Relaxed structures: P-421c Pd4Se(100) on P-4m2 Ga2AsP(100) [zincblende (110)]

3 cells of Pd4Se(100) on 4 of Ga2AsP(100), with [001] along [001]; the film is strained by −0.7% and −2.0% in the plane and +1.9% along its normal. The learned potential PET-MAD placed the film on the substrate, for up to three pairs of terminations. DFT then relaxed up to 6 Å on each side of the interface, with the rest of the substrate held and the rest of the film rigid, and the same atoms of each slab alone.

The interface (24 As, 48 Ga, 24 P, 60 Pd and 15 Se atoms), relaxed in r2SCAN+rVV10:
171
Lattice="0 5.5611 0 -15.6489 0 0 0 0 50.4" pbc="T T F"
As -11.736 0.17 7.281
As -7.824 0.17 7.281
As -3.912 0.17 7.281
As 0 0.17 7.281
Ga -13.693 4.547 8.017
Ga -9.781 4.547 8.017
Ga -5.869 4.547 8.017
Ga -1.956 4.547 8.017
Ga -15.642 1.435 9.403
Ga -11.73 1.435 9.403
Ga -7.818 1.435 9.403
Ga -3.906 1.435 9.403
P -13.687 2.784 9.55
P -9.775 2.784 9.55
P -5.863 2.784 9.55
P -1.951 2.784 9.55
As -15.645 0.038 11.443
As -11.733 0.038 11.443
As -7.821 0.038 11.443
As -3.908 0.038 11.443
Ga -13.689 4.15 11.5
Ga -9.776 4.15 11.5
Ga -5.864 4.15 11.5
Ga -1.952 4.15 11.5
Ga -11.737 1.439 13.428
Ga -7.824 1.439 13.428
Ga -3.912 1.439 13.428
Ga 0 1.439 13.428
P -13.693 2.781 13.428
P -9.781 2.781 13.428
P -5.868 2.781 13.428
P -1.956 2.781 13.428
As -11.737 0 15.384
As -7.824 0 15.384
As -3.912 0 15.384
As 0 0 15.384
Ga -13.693 4.122 15.384
Ga -9.781 4.122 15.384
Ga -5.868 4.122 15.384
Ga -1.956 4.122 15.384
Ga -11.737 1.439 17.34
Ga -7.824 1.439 17.34
Ga -3.912 1.439 17.34
Ga 0 1.439 17.34
P -13.693 2.781 17.34
P -9.781 2.781 17.34
P -5.868 2.781 17.34
P -1.956 2.781 17.34
As -11.737 0 19.296
As -7.824 0 19.296
As -3.912 0 19.296
As 0 0 19.296
Ga -13.693 4.122 19.296
Ga -9.781 4.122 19.296
Ga -5.868 4.122 19.296
Ga -1.956 4.122 19.296
Ga -11.737 1.439 21.252
Ga -7.824 1.439 21.252
Ga -3.912 1.439 21.252
Ga 0 1.439 21.252
P -13.693 2.781 21.252
P -9.781 2.781 21.252
P -5.868 2.781 21.252
P -1.956 2.781 21.252
As -11.737 0 23.208
As -7.824 0 23.208
As -3.912 0 23.208
As 0 0 23.208
Ga -13.693 4.122 23.208
Ga -9.781 4.122 23.208
Ga -5.868 4.122 23.208
Ga -1.956 4.122 23.208
Ga -11.73 1.488 25.087
Ga -0.001 1.465 25.14
P -1.987 2.733 25.099
P -13.699 2.775 25.108
Ga -7.804 1.396 25.224
Ga -3.985 1.43 25.175
P -9.761 2.748 25.161
P -5.891 2.812 25.278
As -11.714 0.009 26.95
Ga -1.901 4.174 26.926
Ga -13.662 4.144 27.001
As -15.596 0.037 27.083
Ga -9.833 4.038 27.131
As -3.915 5.525 27.121
As -7.84 5.444 27.207
Ga -5.817 3.981 27.463
Ga -11.966 1.137 29.043
P -1.772 3.042 28.975
Ga -3.465 1.27 29.105
P -13.431 3.06 29.076
Ga -0.331 0.83 29.349
Ga -8.486 0.573 29.438
P -10.425 3.292 29.361
P -5.566 2.936 29.731
Pd -15.399 3.061 30.222
Pd -12.143 4.511 30.373
Pd -2.083 4.866 30.379
Pd -6.663 4.842 30.501
Pd -10.267 1.486 30.834
Pd -7.374 2.151 30.98
Pd -4.796 1.116 31.143
Pd -9.357 4.295 31.095
Pd -13.086 1.889 31.199
Pd -2.115 2.027 31.162
Pd -15.277 0.011 31.507
Pd -4.312 3.812 31.538
Se -8.035 0.222 32.548
Se -2.897 0.143 32.594
Se -13.111 5.428 32.562
Pd -11.517 3.615 32.944
Pd -6.579 3.836 33.148
Pd -1.283 3.84 33.057
Pd -11.242 0.927 33.563
Pd -8.813 2.257 33.62
Pd -0.896 1.043 33.709
Pd -6.069 1.066 33.673
Pd -3.489 2.211 33.83
Pd -13.863 2.056 33.872
Pd -14.474 4.836 34.421
Pd -9.215 4.889 34.454
Pd -4.059 4.88 34.495
Se -10.639 2.899 35.132
Se -5.448 2.938 35.136
Se -0.188 2.919 35.094
Pd -12.04 4.841 35.771
Pd -1.614 4.829 35.806
Pd -6.842 4.856 35.817
Pd -12.599 2.068 36.329
Pd -7.383 2.068 36.329
Pd -2.166 2.068 36.329
Pd -15.209 1.009 36.546
Pd -9.992 1.009 36.546
Pd -4.776 1.009 36.546
Pd -14.681 3.786 37.091
Pd -9.464 3.786 37.091
Pd -4.248 3.786 37.091
Se -13.269 0.147 37.776
Se -8.053 0.147 37.776
Se -2.837 0.147 37.776
Pd -11.846 3.791 38.479
Pd -6.63 3.791 38.479
Pd -1.413 3.791 38.479
Pd -11.327 0.979 39.014
Pd -6.111 0.979 39.014
Pd -0.895 0.979 39.014
Pd -13.951 2.07 39.197
Pd -8.735 2.07 39.197
Pd -3.519 2.07 39.197
Pd -14.414 4.83 39.729
Pd -9.198 4.83 39.729
Pd -3.981 4.83 39.729
Se -10.701 2.896 40.467
Se -5.485 2.896 40.467
Se -0.268 2.896 40.467
Pd -12.01 4.809 41.268
Pd -6.793 4.809 41.268
Pd -1.577 4.809 41.268
Pd -12.596 1.99 41.686
Pd -7.379 1.99 41.686
Pd -2.163 1.99 41.686
Pd -15.164 1.017 41.885
Pd -9.948 1.017 41.885
Pd -4.732 1.017 41.885
Pd -14.567 3.822 42.281
Pd -9.351 3.822 42.281
Pd -4.135 3.822 42.281
Se -13.285 0.141 43.153
Se -8.069 0.141 43.153
Se -2.853 0.141 43.153

The strained slab of P-421c Pd4Se(100) alone (60 Pd and 15 Se atoms), relaxed in r2SCAN+rVV10:
75
Lattice="0 5.5611 0 -15.6489 0 0 0 0 25.6" pbc="T T F"
Pd -11.926 4.708 6.523
Pd -6.723 4.723 6.525
Pd -1.506 4.711 6.521
Pd -12.573 2.094 7.149
Pd -7.344 2.1 7.142
Pd -2.136 2.095 7.149
Pd -15.282 1.091 7.278
Pd -10.063 1.106 7.277
Pd -4.843 1.095 7.273
Pd -14.782 3.75 7.552
Pd -9.55 3.761 7.557
Pd -4.35 3.755 7.552
Se -13.343 0.035 8.202
Se -2.911 0.039 8.208
Se -8.128 0.054 8.211
Pd -11.819 3.796 9.102
Pd -6.611 3.802 9.105
Pd -1.391 3.799 9.105
Pd -11.436 0.967 9.631
Pd -6.215 0.971 9.631
Pd -1.002 0.969 9.634
Pd -13.962 2.083 9.762
Pd -8.745 2.082 9.765
Pd -3.53 2.084 9.763
Pd -14.455 4.869 10.31
Pd -9.241 4.867 10.314
Pd -4.024 4.868 10.313
Se -10.657 2.894 11.027
Se -5.441 2.897 11.026
Se -0.222 2.895 11.027
Pd -12.089 4.802 11.738
Pd -6.873 4.803 11.738
Pd -1.656 4.802 11.739
Pd -12.623 2.034 12.238
Pd -7.406 2.034 12.238
Pd -2.19 2.034 12.238
Pd -15.233 0.975 12.455
Pd -10.016 0.975 12.455
Pd -4.8 0.975 12.455
Pd -14.704 3.752 13
Pd -9.488 3.752 13
Pd -4.272 3.752 13
Se -13.293 0.113 13.685
Se -8.077 0.113 13.685
Se -2.861 0.113 13.685
Pd -11.87 3.757 14.389
Pd -6.653 3.757 14.389
Pd -1.437 3.757 14.389
Pd -11.351 0.945 14.923
Pd -6.135 0.945 14.923
Pd -0.918 0.945 14.923
Pd -13.975 2.036 15.106
Pd -8.759 2.036 15.106
Pd -3.543 2.036 15.106
Pd -14.438 4.796 15.639
Pd -9.222 4.796 15.639
Pd -4.005 4.796 15.639
Se -10.725 2.862 16.376
Se -5.509 2.862 16.376
Se -0.292 2.862 16.376
Pd -12.034 4.776 17.177
Pd -6.817 4.776 17.177
Pd -1.601 4.776 17.177
Pd -12.62 1.956 17.595
Pd -7.403 1.956 17.595
Pd -2.187 1.956 17.595
Pd -15.188 0.983 17.794
Pd -9.972 0.983 17.794
Pd -4.755 0.983 17.794
Pd -14.591 3.788 18.191
Pd -9.375 3.788 18.191
Pd -4.159 3.788 18.191
Se -13.309 0.107 19.062
Se -8.093 0.107 19.062
Se -2.877 0.107 19.062

The interface (24 As, 48 Ga, 24 P, 60 Pd and 15 Se atoms), relaxed in r2SCAN+rVV10:
171
Lattice="0 5.5611 0 -15.6489 0 0 0 0 50.4" pbc="T T F"
P -13.693 2.947 7.312
P -9.78 2.947 7.312
P -5.868 2.947 7.312
P -1.956 2.947 7.312
Ga -11.738 1.808 7.853
Ga -7.826 1.808 7.853
Ga -3.914 1.808 7.853
Ga -0.001 1.808 7.853
Ga -13.688 4.116 9.38
Ga -9.775 4.116 9.38
Ga -5.863 4.116 9.38
Ga -1.951 4.116 9.38
As -15.644 5.553 9.424
As -11.732 5.553 9.424
As -7.82 5.553 9.424
As -3.908 5.553 9.424
Ga -15.647 1.444 11.394
Ga -11.735 1.444 11.394
Ga -7.823 1.444 11.394
Ga -3.91 1.444 11.394
P -13.691 2.796 11.381
P -9.779 2.796 11.381
P -5.867 2.796 11.381
P -1.955 2.796 11.381
As -11.737 0 13.341
As -7.824 0 13.341
As -3.912 0 13.341
As 0 0 13.341
Ga -13.693 4.122 13.341
Ga -9.781 4.122 13.341
Ga -5.868 4.122 13.341
Ga -1.956 4.122 13.341
Ga -11.737 1.439 15.297
Ga -7.824 1.439 15.297
Ga -3.912 1.439 15.297
Ga 0 1.439 15.297
P -13.693 2.781 15.297
P -9.781 2.781 15.297
P -5.868 2.781 15.297
P -1.956 2.781 15.297
As -11.737 0 17.254
As -7.824 0 17.254
As -3.912 0 17.254
As 0 0 17.254
Ga -13.693 4.122 17.254
Ga -9.781 4.122 17.254
Ga -5.868 4.122 17.254
Ga -1.956 4.122 17.254
Ga -11.737 1.439 19.21
Ga -7.824 1.439 19.21
Ga -3.912 1.439 19.21
Ga 0 1.439 19.21
P -13.693 2.781 19.21
P -9.781 2.781 19.21
P -5.868 2.781 19.21
P -1.956 2.781 19.21
As -11.737 0 21.166
As -7.824 0 21.166
As -3.912 0 21.166
As 0 0 21.166
Ga -13.693 4.122 21.166
Ga -9.781 4.122 21.166
Ga -5.868 4.122 21.166
Ga -1.956 4.122 21.166
Ga -11.737 1.439 23.122
Ga -7.824 1.439 23.122
Ga -3.912 1.439 23.122
Ga 0 1.439 23.122
P -13.693 2.781 23.122
P -9.781 2.781 23.122
P -5.868 2.781 23.122
P -1.956 2.781 23.122
As -7.823 5.542 25.034
As -15.629 0.005 25.113
Ga -13.701 4.106 25.079
Ga -9.798 4.139 25.064
Ga -5.848 4.143 25.079
Ga -1.912 4.117 25.082
As -3.888 5.549 25.063
As -11.744 5.557 25.089
Ga -7.806 1.519 26.877
Ga -11.67 1.458 27.034
Ga -3.91 1.498 26.956
P -13.689 2.696 27
P -1.925 2.741 27.004
P -9.755 2.831 27.028
P -5.857 2.829 27.058
Ga -0.005 1.357 27.156
As -3.752 0.081 28.944
As -7.757 0.212 28.924
Ga -13.501 4.044 28.889
As -11.626 0.038 29.034
As -0.073 5.372 29.102
Ga -1.933 3.718 29.172
Ga -9.709 3.849 29.209
Ga -6.211 3.487 29.355
Pd -5.765 0.281 30.308
Pd -12.955 2.034 30.318
Pd -3.198 1.92 30.431
Pd -8.052 2.119 30.416
Pd -3.346 4.591 31.129
Pd -8.292 4.767 31.106
Pd -14.155 4.876 31.097
Pd -1.033 0.488 31.293
Pd -10.623 3.033 31.394
Pd -0.801 3.277 31.474
Pd -11.489 5.559 31.452
Pd -5.691 3.085 31.689
Se -14.672 1.617 32.154
Se -9.466 1.084 32.376
Se -4.438 0.992 32.465
Pd -13.001 3.198 32.907
Pd -8.135 2.993 33.146
Pd -2.906 2.822 33.155
Pd -7.525 0.206 33.631
Pd -2.365 0.145 33.667
Pd -13.018 0.387 33.66
Pd -15.377 4.572 33.74
Pd -10.21 4.766 33.829
Pd -4.949 4.639 33.859
Pd -0.205 1.793 34.281
Pd -10.729 1.969 34.306
Pd -5.505 1.94 34.42
Se -1.647 3.823 35.044
Se -12.137 3.93 35.06
Se -6.936 3.861 35.098
Pd -8.357 1.941 35.752
Pd -13.529 2.008 35.772
Pd -3.097 1.96 35.792
Pd -14.082 4.74 36.281
Pd -8.866 4.74 36.281
Pd -3.65 4.74 36.281
Pd -11.476 0.238 36.499
Pd -6.259 0.238 36.499
Pd -1.043 0.238 36.499
Pd -10.948 3.022 37.043
Pd -5.731 3.022 37.043
Pd -0.515 3.022 37.043
Se -14.753 1.1 37.729
Se -9.536 1.1 37.729
Se -4.32 1.1 37.729
Pd -13.329 3.017 38.432
Pd -8.113 3.017 38.432
Pd -2.897 3.017 38.432
Pd -12.811 0.268 38.966
Pd -7.594 0.268 38.966
Pd -2.378 0.268 38.966
Pd -15.435 4.738 39.15
Pd -10.219 4.738 39.15
Pd -5.002 4.738 39.15
Pd -10.681 1.978 39.682
Pd -5.465 1.978 39.682
Pd -0.248 1.978 39.682
Se -12.184 3.912 40.419
Se -6.968 3.912 40.419
Se -1.752 3.912 40.419
Pd -13.493 1.999 41.221
Pd -8.277 1.999 41.221
Pd -3.06 1.999 41.221
Pd -14.079 4.819 41.638
Pd -8.863 4.819 41.638
Pd -3.646 4.819 41.638
Pd -11.431 0.23 41.838
Pd -6.215 0.23 41.838
Pd -0.999 0.23 41.838
Pd -10.834 2.986 42.234
Pd -5.618 2.986 42.234
Pd -0.402 2.986 42.234
Se -14.769 1.106 43.106
Se -9.552 1.106 43.106
Se -4.336 1.106 43.106

The interface (24 As, 48 Ga, 24 P, 60 Pd and 15 Se atoms), relaxed in r2SCAN+rVV10:
171
Lattice="0 5.5611 0 -15.6489 0 0 0 0 50.4" pbc="T T F"
As -11.736 0.17 7.364
As -7.824 0.17 7.364
As -3.912 0.17 7.364
As 0 0.17 7.364
Ga -13.693 4.547 8.1
Ga -9.781 4.547 8.1
Ga -5.869 4.547 8.1
Ga -1.956 4.547 8.1
Ga -15.642 1.435 9.486
Ga -11.73 1.435 9.486
Ga -7.818 1.435 9.486
Ga -3.906 1.435 9.486
P -13.687 2.784 9.633
P -9.775 2.784 9.633
P -5.863 2.784 9.633
P -1.951 2.784 9.633
As -15.645 0.038 11.526
As -11.733 0.038 11.526
As -7.821 0.038 11.526
As -3.908 0.038 11.526
Ga -13.689 4.15 11.584
Ga -9.776 4.15 11.584
Ga -5.864 4.15 11.584
Ga -1.952 4.15 11.584
Ga -11.737 1.439 13.511
Ga -7.824 1.439 13.511
Ga -3.912 1.439 13.511
Ga 0 1.439 13.511
P -13.693 2.781 13.511
P -9.781 2.781 13.511
P -5.868 2.781 13.511
P -1.956 2.781 13.511
As -11.737 0 15.467
As -7.824 0 15.467
As -3.912 0 15.467
As 0 0 15.467
Ga -13.693 4.122 15.467
Ga -9.781 4.122 15.467
Ga -5.868 4.122 15.467
Ga -1.956 4.122 15.467
Ga -11.737 1.439 17.423
Ga -7.824 1.439 17.423
Ga -3.912 1.439 17.423
Ga 0 1.439 17.423
P -13.693 2.781 17.423
P -9.781 2.781 17.423
P -5.868 2.781 17.423
P -1.956 2.781 17.423
As -11.737 0 19.379
As -7.824 0 19.379
As -3.912 0 19.379
As 0 0 19.379
Ga -13.693 4.122 19.379
Ga -9.781 4.122 19.379
Ga -5.868 4.122 19.379
Ga -1.956 4.122 19.379
Ga -11.737 1.439 21.335
Ga -7.824 1.439 21.335
Ga -3.912 1.439 21.335
Ga 0 1.439 21.335
P -13.693 2.781 21.335
P -9.781 2.781 21.335
P -5.868 2.781 21.335
P -1.956 2.781 21.335
As -11.737 0 23.292
As -7.824 0 23.292
As -3.912 0 23.292
As 0 0 23.292
Ga -13.693 4.122 23.292
Ga -9.781 4.122 23.292
Ga -5.868 4.122 23.292
Ga -1.956 4.122 23.292
Ga -3.895 1.436 25.215
Ga -7.819 1.472 25.207
P -9.787 2.804 25.248
P -5.855 2.771 25.227
Ga -15.639 1.414 25.277
Ga -11.736 1.439 25.285
P -13.686 2.783 25.261
P -1.939 2.756 25.253
As -7.783 0.013 27.127
As -3.884 5.467 27.091
Ga -13.661 4.129 27.228
Ga -5.864 4.102 27.188
Ga -9.801 4.233 27.156
As -0.01 5.487 27.231
As -11.754 0.08 27.327
Ga -1.935 4.029 27.264
Ga -3.85 1.508 28.856
Ga -7.78 1.601 28.944
P -9.746 2.857 29.044
Ga -0.083 1.427 29.122
P -13.767 2.748 29.152
P -5.776 2.79 29.157
P -1.963 2.777 29.313
Ga -11.683 1.554 29.363
Se -13.739 5.411 30.611
Se -3.535 5.402 30.729
Se -8.49 5.543 30.773
Pd -15.055 3.46 31.051
Pd -9.982 3.65 31.198
Pd -5.189 3.673 31.231
Pd -0.103 0.791 31.619
Pd -10.585 0.924 31.624
Pd -2.703 2.016 31.772
Pd -5.353 0.927 31.917
Pd -13.129 1.814 32.036
Pd -7.943 2 32.079
Pd -12.564 4.67 32.556
Pd -2.131 4.742 32.572
Pd -7.409 4.704 32.708
Se -0.768 2.747 33.156
Se -11.213 2.745 33.27
Se -5.994 2.748 33.406
Pd -4.541 4.64 33.885
Pd -15.021 4.665 33.853
Pd -9.861 4.691 33.888
Pd -14.494 1.887 34.447
Pd -3.965 1.869 34.409
Pd -9.274 1.881 34.485
Pd -11.89 0.847 34.717
Pd -1.412 0.86 34.683
Pd -6.628 0.813 34.754
Pd -12.426 3.611 35.231
Pd -1.948 3.617 35.187
Pd -7.226 3.613 35.281
Se -13.841 5.517 35.892
Se -8.631 5.527 35.918
Se -3.357 5.513 35.899
Pd -15.235 3.602 36.584
Pd -10.018 3.602 36.584
Pd -4.802 3.602 36.584
Pd -10.545 0.825 37.129
Pd -5.328 0.825 37.129
Pd -0.112 0.825 37.129
Pd -13.155 1.884 37.346
Pd -7.938 1.884 37.346
Pd -2.722 1.884 37.346
Pd -12.626 4.668 37.891
Pd -7.41 4.668 37.891
Pd -2.194 4.668 37.891
Se -11.19 2.75 38.558
Se -5.974 2.75 38.558
Se -0.758 2.75 38.558
Pd -14.991 4.696 39.294
Pd -9.774 4.696 39.294
Pd -4.558 4.696 39.294
Pd -14.518 1.924 39.838
Pd -9.302 1.924 39.838
Pd -4.085 1.924 39.838
Pd -11.964 0.829 39.955
Pd -6.748 0.829 39.955
Pd -1.532 0.829 39.955
Pd -12.341 3.65 40.492
Pd -7.125 3.65 40.492
Pd -1.909 3.65 40.492
Se -13.888 5.51 41.392
Se -8.671 5.51 41.392
Se -3.455 5.51 41.392
Pd -15.272 3.635 42.064
Pd -10.056 3.635 42.064
Pd -4.839 3.635 42.064
Pd -10.626 1 42.325
Pd -5.41 1 42.325
Pd -0.193 1 42.325
Pd -13.101 1.974 42.486
Pd -7.885 1.974 42.486
Pd -2.668 1.974 42.486
Pd -12.454 4.568 43.046
Pd -7.238 4.568 43.046
Pd -2.022 4.568 43.046

The strained slab of P-421c Pd4Se(100) alone (60 Pd and 15 Se atoms), relaxed in r2SCAN+rVV10:
75
Lattice="0 5.5611 0 -15.6489 0 0 0 0 25.6" pbc="T T F"
Se -13.784 5.506 6.591
Se -8.568 5.506 6.591
Se -3.352 5.506 6.591
Pd -15.062 3.593 7.393
Pd -9.846 3.593 7.393
Pd -4.629 3.593 7.393
Pd -10.501 0.766 7.84
Pd -5.285 0.766 7.841
Pd -0.069 0.766 7.84
Pd -13.162 1.76 8.103
Pd -7.945 1.76 8.103
Pd -2.729 1.76 8.103
Pd -12.589 4.598 8.507
Pd -7.372 4.598 8.506
Pd -2.156 4.598 8.507
Se -11.207 2.697 9.2
Se -5.99 2.697 9.2
Se -0.774 2.697 9.2
Pd -14.972 4.63 9.977
Pd -9.756 4.63 9.977
Pd -4.54 4.63 9.977
Pd -14.483 1.881 10.531
Pd -9.266 1.881 10.531
Pd -4.05 1.881 10.53
Pd -11.855 0.789 10.676
Pd -6.638 0.789 10.676
Pd -1.422 0.789 10.676
Pd -12.374 3.576 11.213
Pd -7.157 3.577 11.213
Pd -1.941 3.577 11.213
Se -13.792 5.498 11.933
Se -8.576 5.498 11.933
Se -3.359 5.498 11.933
Pd -15.219 3.587 12.597
Pd -10.003 3.587 12.597
Pd -4.787 3.587 12.597
Pd -10.53 0.81 13.142
Pd -5.313 0.81 13.142
Pd -0.097 0.81 13.142
Pd -13.139 1.869 13.359
Pd -7.923 1.869 13.359
Pd -2.707 1.869 13.359
Pd -12.611 4.654 13.904
Pd -7.395 4.654 13.904
Pd -2.179 4.654 13.904
Se -11.175 2.735 14.571
Se -5.959 2.735 14.571
Se -0.742 2.735 14.571
Pd -14.975 4.681 15.307
Pd -9.759 4.681 15.307
Pd -4.543 4.681 15.307
Pd -14.503 1.909 15.851
Pd -9.286 1.909 15.851
Pd -4.07 1.909 15.851
Pd -11.949 0.814 15.968
Pd -6.733 0.814 15.968
Pd -1.516 0.814 15.968
Pd -12.326 3.635 16.505
Pd -7.11 3.635 16.505
Pd -1.893 3.635 16.505
Se -13.872 5.495 17.405
Se -8.656 5.495 17.405
Se -3.44 5.495 17.405
Pd -15.257 3.62 18.077
Pd -10.04 3.62 18.077
Pd -4.824 3.62 18.077
Pd -10.611 0.985 18.337
Pd -5.394 0.985 18.337
Pd -0.178 0.985 18.337
Pd -13.086 1.96 18.499
Pd -7.869 1.96 18.499
Pd -2.653 1.96 18.499
Pd -12.439 4.553 19.058
Pd -7.223 4.553 19.058
Pd -2.006 4.553 19.058
